Relaxed surfaces of TaNb4C4 (Cm)

Miller indices refer to the conventional cell with roughly a = 5.5 Å, b = 15.7 Å, c = 5.5 Å, beta = 109.5°. A slab's termination, or an adsorbate's site, needn't be the most stable one. Unless it was free, the lattice is the bulk crystal's, which may come from another functional.

A (151) slab (40 C, 40 Nb and 10 Ta atoms), relaxed in r2SCAN with the first 18 atoms held:
90
Lattice="8.9534 0 0 2.2452 11.1143 0 0 0 23.9521" pbc="T T F"
C 4.464 1.068 11.935
Nb 2.266 5.522 11.896
Nb 6.698 5.483 11.944
Ta 2.327 1.106 11.968
Nb 6.625 1.1 11.969
C 2.243 3.319 11.97
C 6.721 3.339 11.97
Nb 8.98 3.422 12.018
C 4.483 5.57 11.998
C 8.961 5.57 11.978
C 2.23 7.828 12.026
Nb 4.39 7.794 11.994
Ta 9.046 7.795 11.989
Nb 2.251 9.989 11.996
C 4.483 10.016 11.969
Nb 6.715 10.022 11.964
C 8.959 9.996 11.99
Nb 4.458 3.373 12.056
C 2.232 3.328 7.403
C 6.706 3.292 7.434
C 2.209 7.713 7.413
C 4.511 10.03 7.444
C 8.935 10.038 7.436
C 8.938 1.122 7.543
C 4.466 5.514 7.462
C 6.754 7.751 7.485
Nb 8.959 3.274 7.635
Nb 4.446 7.802 7.647
Nb 9.011 7.92 7.641
Nb 6.704 9.889 7.634
Nb 2.113 1.105 7.681
Ta 6.821 1.1 7.689
Nb 4.467 3.37 7.657
Ta 2.377 5.516 7.675
Nb 6.575 5.508 7.653
Nb 2.26 9.962 7.69
C 8.942 3.288 9.739
C 6.72 5.54 9.736
C 2.244 5.571 9.749
Nb 6.741 7.748 9.695
Nb 2.234 7.766 9.736
C 4.494 7.777 9.743
C 2.235 1.094 9.772
Nb 4.478 1.105 9.759
C 6.725 1.114 9.754
Nb 8.954 1.095 9.771
Nb 2.183 3.315 9.784
Ta 6.773 3.331 9.785
Nb 4.496 5.596 9.824
Nb 8.946 5.581 9.845
C 8.959 7.776 9.755
Ta 4.535 9.991 9.809
C 6.705 10.027 9.773
Nb 8.9 9.993 9.82
Nb 2.229 3.313 14.139
Nb 6.734 3.312 14.104
Nb 4.431 10.018 14.143
Ta 9.017 10.017 14.145
C 2.234 1.134 14.204
Nb 4.486 1.149 14.227
C 6.718 1.111 14.215
C 4.485 3.342 14.205
C 8.96 3.348 14.225
Ta 4.538 5.571 14.175
C 6.706 5.605 14.222
Nb 8.9 5.575 14.176
Nb 2.238 7.791 14.2
C 4.488 7.78 14.203
Nb 6.721 7.803 14.191
C 8.953 7.806 14.19
C 2.235 9.982 14.187
Nb 8.938 1.141 14.254
Nb 6.664 0.986 16.321
Nb 2.272 1.093 16.306
Nb 4.325 3.385 16.297
Ta 9.08 3.383 16.294
Nb 2.235 5.525 16.304
Nb 6.714 5.624 16.325
Ta 4.589 7.794 16.272
Nb 8.839 7.794 16.279
Nb 6.695 10.046 16.262
Nb 2.27 10.131 16.325
C 6.703 7.774 16.419
C 4.505 1.172 16.54
C 8.917 1.162 16.476
C 2.22 3.379 16.5
C 4.47 5.604 16.53
C 8.95 5.57 16.549
C 4.452 9.97 16.54
C 8.982 9.991 16.497

A (10-1) slab (40 C, 40 Nb and 10 Ta atoms), relaxed in r2SCAN with the first 18 atoms held:
90
Lattice="6.2778 0 0 0 15.7415 0 0 0 24.0322" pbc="T T F"
Ta 0.004 1.559 11.927
Ta 0.004 14.182 11.927
C 1.561 0 12.014
C 4.729 0 12.015
C 1.568 3.143 12.011
C 4.72 3.129 12.012
Nb 0.035 4.643 12.035
Nb 3.113 4.636 11.99
C 1.577 6.361 12.028
Nb 0.03 7.871 12.008
Nb 3.123 7.871 12.021
C 1.577 9.38 12.028
Nb 0.035 11.099 12.035
Nb 3.113 11.106 11.99
C 1.568 12.599 12.011
C 4.72 12.613 12.012
Nb 3.148 1.556 12.106
Nb 3.148 14.185 12.106
C 1.588 0 7.447
C 1.58 3.169 7.432
C 1.58 12.573 7.432
C 4.696 0 7.455
C 4.705 3.133 7.481
C 4.708 6.304 7.49
C 4.708 9.437 7.49
C 4.705 12.608 7.481
Nb 0.016 1.544 7.681
Ta 3.133 1.512 7.669
Nb 3.201 4.586 7.668
Nb 6.217 4.608 7.653
Nb 3.231 7.871 7.653
Nb 6.203 7.871 7.658
Nb 6.217 11.133 7.653
Nb 3.201 11.156 7.668
Nb 0.016 14.197 7.681
Ta 3.133 14.23 7.669
Ta 4.708 6.285 9.734
C 3.159 7.871 9.745
C 6.267 7.871 9.738
Ta 4.708 9.457 9.734
Nb 1.569 0 9.813
Nb 4.705 0 9.805
C 0.002 1.52 9.797
Nb 1.567 3.187 9.783
Nb 4.722 3.176 9.833
C 3.151 4.731 9.765
C 6.276 4.703 9.762
C 3.151 11.01 9.765
C 6.276 11.039 9.762
Nb 1.567 12.554 9.783
Nb 4.722 12.566 9.833
C 0.002 14.222 9.797
Nb 1.576 6.304 9.883
Nb 1.576 9.437 9.883
Nb 1.574 0 14.218
Nb 4.727 0 14.226
Nb 1.578 3.18 14.241
Nb 4.703 3.187 14.194
Ta 1.577 6.297 14.151
Ta 1.577 9.445 14.151
Nb 1.578 12.561 14.241
Nb 4.703 12.555 14.194
C 3.149 1.517 14.259
C 0.013 4.729 14.262
C 3.136 4.702 14.261
Nb 4.723 6.286 14.296
C 0.025 7.871 14.286
C 3.132 7.871 14.292
Nb 4.723 9.455 14.296
C 0.013 11.012 14.262
C 3.136 11.04 14.261
C 3.149 14.224 14.259
Ta 3.136 1.549 16.347
Ta 3.136 14.192 16.347
Nb 0.016 1.509 16.396
Nb 3.21 4.622 16.375
Nb 6.224 4.586 16.361
Nb 3.238 7.871 16.375
Nb 6.195 7.871 16.381
Nb 3.21 11.12 16.375
Nb 6.224 11.156 16.361
Nb 0.016 14.233 16.396
C 4.707 3.136 16.541
C 4.707 12.605 16.541
C 1.592 0 16.58
C 4.703 0 16.574
C 1.587 3.172 16.592
C 4.728 6.301 16.572
C 4.728 9.44 16.572
C 1.587 12.57 16.592
